Relaxed structures from a DFT study of Mo on Al's site in GaAlAs2 (P-4m2)

They can include metastable forms and reference structures, such as a clean host or a free molecule. Learned potentials proposed many of the starting structures, and made any amorphous part.

A periodic cell (Al11As24Ga12Mo, net moment 3 μB), relaxed in HSE06:
48
Lattice="-4.0142 -8.0284 -5.6691 4.0142 -8.0284 5.6691 -8.0284 4.0142 5.6691" pbc="T T T"
Al -6.113 -6.016 -2.821
As -2.028 -12.035 -1.437
As -6.029 -8.026 -1.43
As -1.983 -8.01 -1.434
As -6.028 -4.008 -1.424
As -2.006 -4.03 -1.431
Ga -0.027 -12.024 -0.011
Ga -8.016 -8.039 0.019
Ga -4.012 -8.019 -0.015
Ga -8.018 -4.011 0.018
Ga -4.015 -4.019 -0.002
As -0.157 -14.037 1.407
As -4.023 -10.027 1.414
As -0.02 -10.038 1.424
As -8.003 -6.025 1.425
As -4.009 -6.027 1.423
As 0.001 -6.014 1.412
As -3.96 -2.002 1.408
As 0.019 -2.002 1.419
As -7.907 -2.016 1.467
Mo -10.069 -2.003 2.728
Al -6.015 -10.032 2.847
Al -2.025 -10.033 2.834
Al 1.989 -10.04 2.822
Al -10.015 -6.012 2.818
Al -6.005 -6.032 2.85
Al -1.999 -6.019 2.83
Al 1.999 -6.02 2.828
Al -1.978 -2.004 2.835
Al -5.923 -2.011 2.858
As -2.013 -8.027 4.238
As 1.992 -8.03 4.239
As -6.002 -4.023 4.25
As -2.002 -4.014 4.239
As -6.027 -12.034 4.265
As -6.018 -8.036 4.27
As -5.999 -0.001 4.253
Ga -4 -8.039 5.691
Ga -0.011 -8.021 5.672
Ga 3.994 -8.031 5.668
Ga -8.012 -4.014 5.668
Ga -4.003 -4.015 5.676
Ga -0.01 -4.013 5.676
Ga -8.017 0.005 5.657
As -4.028 -6.019 7.095
As -0.065 -6.019 7.094
As -4.009 -2.017 7.109
Al -2.042 -6.017 8.526

A periodic cell (Al11As24Ga12Mo, charge -1, net moment 4 μB), relaxed in HSE06:
48
Lattice="-4.0142 -8.0284 -5.6691 4.0142 -8.0284 5.6691 -8.0284 4.0142 5.6691" pbc="T T T"
Al -6.014 -6.027 -2.87
Mo -2.054 -6.02 -2.879
As -2.041 -12.008 -1.468
As -6.008 -8.01 -1.416
As -5.984 -4.036 -1.447
As -1.976 -8.001 -1.337
As -2.014 -4.04 -1.332
Ga -0.038 -12.039 -0.048
Ga 0.017 -8.051 0.046
Ga -8.024 -8.021 0.006
Ga -3.999 -8.031 0.028
Ga -7.988 -4.01 -0.032
Ga -4.013 -3.984 0.041
Ga 0.001 -3.977 0.032
As -0.102 -14.041 1.314
As -4.023 -10.051 1.44
As 0.007 -10.079 1.43
As -8.019 -6.006 1.422
As -4.01 -6.013 1.438
As 0.01 -6.008 1.421
As -7.961 -2.031 1.37
As 0.016 -1.959 1.442
As -4.003 -1.968 1.458
Al -2.001 -10.052 2.833
Al -6.027 -10.045 2.843
Al -6.015 -6.023 2.843
Al -1.991 -6.007 2.831
Al 1.996 -6.021 2.838
Al -10.023 -5.943 2.849
Al -6.027 -1.996 2.832
Al -1.99 -1.984 2.849
Al 1.996 -10.115 2.85
As -6.022 -12.052 4.242
As 1.993 -8.063 4.204
As -6.022 -8.034 4.243
As -1.995 -8.023 4.215
As -6.03 -4.012 4.246
As -2.007 -4.005 4.248
As -6.028 0.005 4.255
Ga -3.991 -8.059 5.653
Ga 0.001 -8.025 5.664
Ga -4.024 -4.023 5.672
Ga -0.002 -4.02 5.678
As -4.033 -6.043 7.083
As -0.029 -6.029 7.098
As -4.021 -2.012 7.097
Al -2.034 -6.027 8.502
Ga -4.037 -4.01 11.301
